Relaxed structures: Fm-3m ZrC(100) on F-43m GaN(110)

4 cells of ZrC(100) on 3 of GaN(110), with [001] along [001]; the film is strained by +1.4% and −4.4% in the plane and +0.8% along its normal. The learned potential PET-MAD placed the film on the substrate, for up to three pairs of terminations. DFT then relaxed up to 6 Å on each side of the interface, with the rest of the substrate held and the rest of the film rigid, and the same atoms of each slab alone.

The interface (20 C, 36 Ga, 36 N and 20 Zr atoms), relaxed in r2SCAN+rVV10:
112
Lattice="0 4.4965 0 -9.5386 0 0 0 0 43.2" pbc="T T F"
N -9.536 3.362 7.009
N -6.356 3.362 7.009
N -3.177 3.362 7.009
Ga -7.947 2.466 7.237
Ga -4.767 2.466 7.237
Ga -1.588 2.466 7.237
Ga -9.537 0.015 8.567
Ga -6.357 0.015 8.567
Ga -3.177 0.015 8.567
N -7.947 1.116 8.607
N -4.768 1.116 8.607
N -1.588 1.116 8.607
Ga -7.948 2.258 10.219
Ga -4.768 2.258 10.219
Ga -1.589 2.258 10.219
N -6.358 3.382 10.192
N -3.179 3.382 10.192
N 0.001 3.382 10.192
Ga -6.359 0 11.785
Ga -3.179 0 11.785
Ga 0 0 11.785
N -7.949 1.124 11.785
N -4.769 1.124 11.785
N -1.59 1.124 11.785
Ga -7.949 2.248 13.374
Ga -4.769 2.248 13.374
Ga -1.59 2.248 13.374
N -6.359 3.372 13.374
N -3.179 3.372 13.374
N 0 3.372 13.374
Ga -6.359 0 14.964
Ga -3.179 0 14.964
Ga 0 0 14.964
N -7.949 1.124 14.964
N -4.769 1.124 14.964
N -1.59 1.124 14.964
Ga -7.949 2.248 16.554
Ga -4.769 2.248 16.554
Ga -1.59 2.248 16.554
N -6.359 3.372 16.554
N -3.179 3.372 16.554
N 0 3.372 16.554
Ga -6.359 0 18.144
Ga -3.179 0 18.144
Ga 0 0 18.144
N -7.949 1.124 18.144
N -4.769 1.124 18.144
N -1.59 1.124 18.144
Ga -7.929 2.251 19.718
Ga -1.612 2.251 19.719
N -0.001 3.348 19.693
N -6.351 3.378 19.746
N -3.189 3.378 19.747
Ga -4.77 2.237 19.763
Ga -0.002 0.026 21.207
N -7.941 1.117 21.288
N -1.601 1.117 21.29
N -4.771 1.132 21.37
Ga -6.336 4.487 21.359
Ga -3.205 4.486 21.361
N -0.003 3.4 22.796
Ga -7.944 2.286 22.856
Ga -1.599 2.285 22.859
N -6.358 3.328 22.953
N -3.186 3.327 22.956
Ga -4.772 2.166 23.078
Ga -0.002 0.28 24.08
N -7.963 1.22 24.447
N -4.774 0.841 24.507
N -1.581 1.216 24.451
Ga -6.496 4.495 24.524
Ga -3.051 4.494 24.527
Zr -7.202 2.2 26.711
Zr -2.363 2.2 26.716
C -7.12 4.402 26.717
C -2.436 4.403 26.721
Zr -4.779 4.485 26.806
C -4.774 2.309 26.867
C -0.006 2.297 26.884
Zr -0.014 4.472 26.881
C -7.162 2.196 29.084
Zr -4.781 2.205 29.121
C -2.398 2.196 29.084
Zr -0.011 2.206 29.129
Zr -7.144 4.454 29.118
C -4.781 4.471 29.122
Zr -2.416 4.454 29.119
C -0.011 4.461 29.09
Zr -7.166 2.205 31.478
C -4.78 2.206 31.478
Zr -2.396 2.205 31.478
C -0.01 2.206 31.478
C -7.164 4.454 31.478
Zr -4.781 4.453 31.478
C -2.395 4.454 31.478
Zr -0.012 4.453 31.478
Zr -4.782 2.206 33.812
Zr -0.013 2.206 33.812
Zr -7.167 4.454 33.812
Zr -2.398 4.454 33.812
C -7.168 2.206 33.855
C -2.399 2.206 33.855
C -4.784 4.454 33.855
C -0.015 4.454 33.855
Zr -7.17 2.205 36.126
Zr -2.4 2.205 36.126
Zr -4.785 4.454 36.126
Zr -0.016 4.454 36.126
C -4.78 2.205 36.206
C -0.011 2.205 36.206
C -7.165 4.454 36.206
C -2.395 4.454 36.206

The strained slab of Fm-3m ZrC(100) alone (20 C and 20 Zr atoms), relaxed in r2SCAN+rVV10:
40
Lattice="0 4.4965 0 -9.5386 0 0 0 0 23.04" pbc="T T F"
C -4.783 2.163 6.805
C -0.013 2.163 6.805
C -7.167 4.411 6.805
C -2.398 4.411 6.806
Zr -7.17 2.163 6.867
Zr -2.4 2.163 6.867
Zr -4.785 4.411 6.867
Zr -0.016 4.411 6.867
C -7.169 2.163 9.129
C -2.4 2.163 9.129
C -4.784 4.411 9.129
C -0.015 4.411 9.129
Zr -4.784 2.163 9.175
Zr -0.015 2.163 9.175
Zr -7.169 4.411 9.174
Zr -2.4 4.411 9.174
Zr -7.169 2.163 11.522
C -4.783 2.164 11.522
Zr -2.4 2.163 11.522
C -0.014 2.164 11.522
C -7.168 4.412 11.522
Zr -4.784 4.411 11.522
C -2.398 4.412 11.522
Zr -0.015 4.411 11.522
C -7.172 2.164 13.898
Zr -4.785 2.164 13.856
C -2.402 2.164 13.898
Zr -0.016 2.164 13.856
Zr -7.17 4.412 13.856
C -4.787 4.412 13.898
Zr -2.401 4.412 13.856
C -0.018 4.412 13.898
Zr -7.173 2.163 16.17
C -4.783 2.163 16.25
Zr -2.404 2.163 16.17
C -0.014 2.163 16.25
C -7.168 4.412 16.25
Zr -4.788 4.411 16.17
C -2.398 4.412 16.25
Zr -0.019 4.411 16.17
